Crystal record: Mg5OSe4 (I-4m2)

Mg5OSe4 was derived from Cd5OS4 (I-4m2; itself a constructed crystal) by replacing S by Se, then replacing Cd by Mg.

How was it computed?
We optimised the atoms and lattice with plane-wave HSE06 in our DFT code, keeping the symmetry. For comparison we relaxed it with r2SCAN (our DFT code), the machine-learned potential MACE-MPA-0+D3(BJ) and r2SCAN+D3(BJ) (our DFT code).

Computing times, on virtual CPUs of a shared AMD EPYC server
Method | k-points | One run
HSE06 (our DFT code) | 4×4×4 | 3.4 min on 2 CPUs
r2SCAN (our DFT code) | 7×7×7 | 3.3 min on 1 CPU
r2SCAN+D3(BJ) (our DFT code) | 7×7×7 | 72 s on 1 CPU
mTASK (VASP) | 7×7×7 | not given
MACE-MPA-0+D3(BJ) | n/a | under 1 s on 1 CPU
One run is the wall time to compute the 10-atom cell from scratch, at fixed geometry with those k-points, plus any analysis of its bands, orbitals and charges, which differs between methods. Semilocal runs correct the energies, forces and stresses of HSE06 (our DFT code) for a coarse k-mesh, and a single run's time leaves them out.

The HSE06 k-mesh is coarse, which can put its gap about 0.05 eV off.

Where are the atoms?
data_Mg5OSe4
_symmetry_space_group_name_H-M 'I-4m2'
_symmetry_Int_Tables_number 119
_cell_length_a 4.098
_cell_length_b 4.098
_cell_length_c 26.294
_cell_angle_alpha 90
_cell_angle_beta 90
_cell_angle_gamma 90
loop_
_atom_site_label
_atom_site_fract_x
_atom_site_fract_y
_atom_site_fract_z
O1 0 0.5 0.25
Se1 0 0.5 0.0586
Se2 0.5 0 0.1755
Mg1 0 0 0
Mg2 0 0 0.2365
Mg3 0 0 0.3829

What does the calculation predict?
Property | HSE06 | r2SCAN | MACE-MPA-0+D3(BJ) | r2SCAN+D3(BJ)
Band gap (eV) | 3.63 | 3.24 | n/a | 3.33
Formation energy (eV/atom) | −1.576 | −1.653 | −1.459 | −1.663
Volume per atom (Å³) | 22.08 | 22.04 | 21.76 | 21.66
Bulk modulus (GPa) | n/a | n/a | 54 | n/a
Harmonic-mean electron mass (m_e) | n/a | 0.222 | n/a | 0.224
Harmonic-mean hole mass (m_e) | n/a | 1.53 | n/a | 1.50
Shear modulus (GPa) | n/a | n/a | 21 | n/a

mTASK in the program VASP disagrees on the band gap, giving 5.40 eV. Local-orbital LDA in the program CP2K disagrees on the band gap, giving 2.21 eV.

What is known of its stability?
At 0 K, HSE06 finds no imaginary vibration at the zone centre.